Relaxed crystal structures

B5CN4 (R3m), relaxed in r2SCAN:
{"group": "R3m", "cell": {"a": 2.555, "c": 63.858}, "sites": [["B", "3a", 0, 0, 0], ["C", "3a", 0, 0, 0.0257], ["C", "3a", 0, 0, 0.7001], ["B", "3a", 0, 0, 0.7248], ["B", "3a", 0, 0, 0.4066], ["N", "3a", 0, 0, 0.4303], ["B", "3a", 0, 0, 0.1053], ["N", "3a", 0, 0, 0.1296], ["B", "3a", 0, 0, 0.8046], ["N", "3a", 0, 0, 0.8289], ["B", "3a", 0, 0, 0.5039], ["N", "3a", 0, 0, 0.5282], ["B", "3a", 0, 0, 0.2031], ["N", "3a", 0, 0, 0.2274], ["B", "3a", 0, 0, 0.9024], ["N", "3a", 0, 0, 0.9267], ["B", "3a", 0, 0, 0.6016], ["N", "3a", 0, 0, 0.626], ["B", "3a", 0, 0, 0.3009], ["N", "3a", 0, 0, 0.3252]]}

Al5CN4 (R3m), relaxed in r2SCAN:
{"group": "R3m", "cell": {"a": 3.106, "c": 38.713}, "sites": [["Al", "3a", 0, 0, 0], ["Al", "3a", 0, 0, 0.7317], ["Al", "3a", 0, 0, 0.1296], ["Al", "3a", 0, 0, 0.8608], ["Al", "3a", 0, 0, 0.2589], ["C", "3a", 0, 0, 0.3108], ["N", "3a", 0, 0, 0.0489], ["N", "3a", 0, 0, 0.7803], ["N", "3a", 0, 0, 0.1782], ["N", "3a", 0, 0, 0.9095]]}

Lu5CN4 (P4/nmm), relaxed in r2SCAN:
{"group": "P4/nmm", "origin": 2, "cell": {"a": 3.367, "c": 23.838}, "sites": [["C", "2c", 0.25, 0.25, 0.0515], ["Lu", "2c", 0.25, 0.25, 0.1538], ["N", "2c", 0.25, 0.25, 0.2524], ["Lu", "2c", 0.25, 0.25, 0.3514], ["N", "2c", 0.25, 0.25, 0.4505], ["Lu", "2c", 0.25, 0.25, 0.5495], ["N", "2c", 0.25, 0.25, 0.6485], ["Lu", "2c", 0.25, 0.25, 0.7478], ["N", "2c", 0.25, 0.25, 0.8462], ["Lu", "2c", 0.25, 0.25, 0.9473]]}
